Relaxed crystal structures

La5Fe2B6 (R-3m), relaxed in r2SCAN+rVV10:
{"group": "R-3m", "cell": {"a": 5.445, "c": 25.863}, "sites": [["La", "3a", 0, 0, 0], ["La", "6c", 0, 0, 0.2493], ["La", "6c", 0, 0, 0.4186], ["Fe", "6c", 0, 0, 0.1212], ["B", "18g", 0.3335, 0, 0.5]]}

La6FeTl2 (C2/m), relaxed in r2SCAN+rVV10:
{"group": "C2/m", "cell": {"a": 12.808, "b": 7.268, "c": 7.327, "beta": 125.56}, "sites": [["La", "4i", 0.268, 0, 0.234], ["La", "8j", 0.0152, 0.2427, 0.257], ["Fe", "2a", 0, 0, 0], ["Tl", "4i", 0.2499, 0, 0.753]]}

La6FeTl2 (P-62m), relaxed in r2SCAN+rVV10:
{"group": "P-62m", "cell": {"a": 8.362, "c": 4.629}, "sites": [["La", "3g", 0.2259, 0, 0.5], ["La", "3f", 0.5855, 0, 0], ["Fe", "1a", 0, 0, 0], ["Tl", "2d", "1/3", "2/3", 0.5]]}

La6CoTl2 (Amm2), relaxed in r2SCAN+rVV10:
{"group": "Amm2", "cell": {"a": 4.472, "b": 14.563, "c": 8.475}, "sites": [["La", "2a", 0, 0, 0], ["La", "2b", 0.5, 0, 0.3546], ["La", "4d", 0, 0.2075, 0.3734], ["La", "4e", 0.5, 0.1113, 0.6934], ["Co", "2a", 0, 0, 0.5634], ["Tl", "4e", 0.5, 0.1671, 0.081]]}

La2UTc2 (C2/c), relaxed in r2SCAN+rVV10:
{"group": "C2/c", "cell": {"a": 9.891, "b": 6.293, "c": 7.918, "beta": 95.97}, "sites": [["La", "8f", 0.1472, 0.1231, 0.153], ["U", "4e", 0, 0.6261, 0.25], ["Tc", "8f", 0.121, 0.3788, 0.5203]]}

La2UTc2 (P4/mbm), relaxed in r2SCAN+rVV10:
{"group": "P4/mbm", "cell": {"a": 6.545, "c": 5.336}, "sites": [["La", "4h", 0.1669, 0.6669, 0.5], ["U", "2a", 0, 0, 0], ["Tc", "4g", 0.3485, 0.8485, 0]]}

LaFeSi (P4/nmm), relaxed in r2SCAN+rVV10:
{"group": "P4/nmm", "origin": 2, "cell": {"a": 4.179, "c": 6.99}, "sites": [["La", "2c", 0.25, 0.25, 0.3218], ["Fe", "2a", 0.75, 0.25, 0], ["Si", "2c", 0.25, 0.25, 0.8261]]}

La4Mn3RuSi4 (P-4m2), relaxed in r2SCAN+rVV10:
{"group": "P-4m2", "cell": {"a": 4.153, "c": 14.91}, "sites": [["La", "2g", 0, 0.5, 0.1671], ["La", "2g", 0, 0.5, 0.6605], ["Mn", "1a", 0, 0, 0], ["Mn", "1b", 0.5, 0.5, 0], ["Mn", "1c", 0.5, 0.5, 0.5], ["Ru", "1d", 0, 0, 0.5], ["Si", "2g", 0, 0.5, 0.4108], ["Si", "2g", 0, 0.5, 0.9019]]}
